Relaxed surfaces of ScZn (Pm-3m)

Miller indices refer to the conventional cell with roughly a = 3.3 Å. A slab's termination, or an adsorbate's site, needn't be the most stable one. Unless it was free, the lattice is the bulk crystal's, which may come from another functional.

A (110) slab (7 Sc and 7 Zn atoms), relaxed in r2SCAN:
14
Lattice="3.3305 0 0 0 4.71 0 0 0 29.03" pbc="T T F"
Sc 0 0 7.452
Zn 1.665 2.355 7.538
Zn 1.665 0 9.77
Sc 0 2.355 9.831
Sc 0 0 12.151
Zn 1.665 2.355 12.175
Zn 1.665 0 14.515
Sc 0 2.355 14.515
Sc 0 0 16.879
Zn 1.665 2.355 16.855
Sc 0 2.355 19.199
Zn 1.665 0 19.26
Zn 1.665 2.355 21.492
Sc 0 0 21.578

A (100) slab (5 Sc and 5 Zn atoms), relaxed in r2SCAN with the first 4 atoms held:
10
Lattice="3.3305 0 0 0 3.3305 0 0 0 29.8871" pbc="T T F"
Zn 1.665 1.665 12.446
Sc 0 0 14.111
Zn 1.665 1.665 15.776
Sc 0 0 17.441
Sc 0 0 7.547
Zn 1.665 1.665 9.082
Sc 0 0 10.783
Zn 1.665 1.665 19.105
Sc 0 0 20.833
Zn 1.665 1.665 22.438

A (111) slab (16 Sc and 16 Zn atoms), relaxed in r2SCAN:
32
Lattice="4.71 0 0 0 8.1579 0 0 0 30.2828" pbc="T T F"
Zn 0 0.003 7.791
Sc 2.355 6.608 8.401
Sc 0 2.808 8.515
Zn 2.355 1.229 9.084
Zn 0 5.496 9.4
Sc 2.355 3.992 10.334
Sc 0 0.08 10.377
Zn 2.355 6.756 11.219
Zn 0 2.746 11.391
Sc 2.355 1.328 12.232
Sc 0 5.467 12.28
Zn 2.355 4.048 13.18
Zn 0 0.03 13.262
Sc 2.355 6.785 14.143
Sc 0 2.732 14.206
Zn 2.355 1.334 15.11
Zn 0 5.464 15.173
Sc 0 0.013 16.14
Sc 2.355 4.066 16.077
Zn 2.355 6.768 17.021
Zn 0 2.75 17.103
Sc 2.355 1.331 18.003
Sc 0 5.47 18.05
Zn 2.355 4.052 18.891
Zn 0 0.042 19.064
Sc 0 2.806 19.949
Sc 2.355 6.719 19.906
Zn 2.355 1.302 20.883
Zn 0 5.569 21.199
Sc 2.355 3.99 21.768
Sc 0 0.19 21.882
Zn 2.355 6.796 22.492

A (211) slab (12 Sc and 12 Zn atoms), relaxed in r2SCAN:
24
Lattice="4.71 0 0 0 5.7685 0 0 0 29.8562" pbc="T T F"
Sc 0 0.042 7.558
Zn 0 2.875 7.703
Zn 2.355 1.142 8.611
Sc 2.355 3.943 8.769
Sc 0 1.839 10.218
Zn 0 4.705 10.217
Sc 2.355 0.025 11.497
Zn 2.355 2.951 11.467
Zn 0 0.905 12.943
Sc 0 3.824 12.915
Sc 2.355 1.945 14.203
Zn 2.355 4.855 14.212
Zn 0 2.836 15.644
Sc 0 5.746 15.653
Zn 2.355 1.018 16.913
Sc 2.355 3.867 16.941
Sc 0 1.898 18.359
Zn 0 4.741 18.389
Sc 2.355 0.083 19.638
Zn 2.355 2.986 19.639
Sc 0 3.749 21.087
Zn 0 0.781 21.246
Zn 2.355 4.816 22.153
Sc 2.355 1.881 22.299

A (110) slab (4 Sc and 4 Zn atoms), relaxed in RPBE:
8
Lattice="3.3918 0 0 0 4.7967 0 0 0 22.0951" pbc="T T F"
Sc 0 0 7.482
Zn 1.696 2.398 7.493
Zn 1.696 0 9.845
Sc 0 2.398 9.861
Sc 0 0 12.235
Zn 1.696 2.398 12.25
Zn 1.696 0 14.602
Sc 0 2.398 14.613

A (110) slab with H added as an adsorbate (1 H, 16 Sc and 16 Zn atoms), relaxed in RPBE with the first 16 atoms held:
33
Lattice="6.7836 4.7967 0 -6.7836 4.7967 0 0 0 22.0951" pbc="T T F"
Sc 0 0 6.232
Zn -1.696 2.398 6.243
Zn 1.696 2.398 6.243
Sc -3.392 4.797 6.232
Sc 0 4.797 6.232
Sc 3.392 4.797 6.232
Zn -1.696 7.195 6.243
Zn 1.696 7.195 6.243
Sc -3.392 2.398 8.611
Sc 0 2.398 8.611
Sc 3.392 2.398 8.611
Zn -5.088 4.797 8.595
Zn -1.696 4.797 8.595
Zn 1.696 4.797 8.595
Zn 5.088 4.797 8.595
Sc 0 7.195 8.611
Sc -0.001 0.011 10.987
Zn -1.694 2.398 11.01
Zn 1.696 2.398 10.995
Sc -3.391 4.808 10.987
Sc -0.001 4.786 10.987
Sc 3.393 4.786 10.987
Zn -1.697 7.195 11.01
Zn 1.696 7.195 11.001
Zn -5.088 4.735 13.312
Zn -1.696 4.797 13.339
Zn 5.088 4.797 13.339
Zn 1.696 4.858 13.312
Sc -3.387 2.398 13.364
Sc 0.045 2.398 13.404
Sc 3.347 2.398 13.404
Sc -0.004 7.195 13.364
H 1.696 2.398 14.495

A (110) slab with S added as an adsorbate (1 S, 16 Sc and 16 Zn atoms), relaxed in RPBE with the first 16 atoms held:
33
Lattice="6.7836 4.7967 0 -6.7836 4.7967 0 0 0 22.0951" pbc="T T F"
Sc 0 0 6.232
Zn -1.696 2.398 6.243
Zn 1.696 2.398 6.243
Sc -3.392 4.797 6.232
Sc 0 4.797 6.232
Sc 3.392 4.797 6.232
Zn -1.696 7.195 6.243
Zn 1.696 7.195 6.243
Sc -3.392 2.398 8.611
Sc 0 2.398 8.611
Sc 3.392 2.398 8.611
Zn -5.088 4.797 8.595
Zn -1.696 4.797 8.595
Zn 1.696 4.797 8.595
Zn 5.088 4.797 8.595
Sc 0 7.195 8.611
Zn 1.696 7.254 10.938
Sc -0.003 0.02 10.975
Zn -1.686 2.412 11.012
Sc -3.389 4.817 10.975
Sc 0.024 4.792 11.012
Sc 3.368 4.792 11.012
Zn -1.706 7.209 11.012
Zn 1.696 2.401 11.056
Zn -5.088 4.714 13.27
Zn -1.7 4.759 13.288
Zn 5.091 4.759 13.288
Sc 0.026 7.162 13.319
Sc 3.366 7.162 13.319
Sc -0.004 2.363 13.491
Zn 1.696 4.744 13.454
Sc -3.388 7.159 13.491
S 1.696 2.889 15.167

A (110) slab with S added as an adsorbate (1 S, 16 Sc and 16 Zn atoms), relaxed in RPBE with the first 16 atoms held:
33
Lattice="6.7836 4.7967 0 -6.7836 4.7967 0 0 0 22.0951" pbc="T T F"
Sc 0 0 6.232
Zn -1.696 2.398 6.243
Zn 1.696 2.398 6.243
Sc -3.392 4.797 6.232
Sc 0 4.797 6.232
Sc 3.392 4.797 6.232
Zn -1.696 7.195 6.243
Zn 1.696 7.195 6.243
Sc -3.392 2.398 8.611
Sc 0 2.398 8.611
Sc 3.392 2.398 8.611
Zn -5.088 4.797 8.595
Zn -1.696 4.797 8.595
Zn 1.696 4.797 8.595
Zn 5.088 4.797 8.595
Sc 0 7.195 8.611
Zn 1.696 7.195 10.934
Sc 0.015 0.011 11.002
Zn -1.697 2.398 11.001
Zn 1.696 2.398 11.047
Sc -3.407 4.807 11.002
Sc 0.015 4.786 11.002
Sc 3.377 4.786 11.002
Zn -1.694 7.195 11.001
Zn -1.696 4.797 13.292
Zn 5.088 4.797 13.292
Sc 0.048 7.195 13.313
Sc 3.344 7.195 13.313
Zn -5.088 4.813 13.393
Zn 1.696 4.781 13.393
Sc -0.03 2.398 13.458
Sc -3.362 7.195 13.458
S 1.696 2.398 15.153
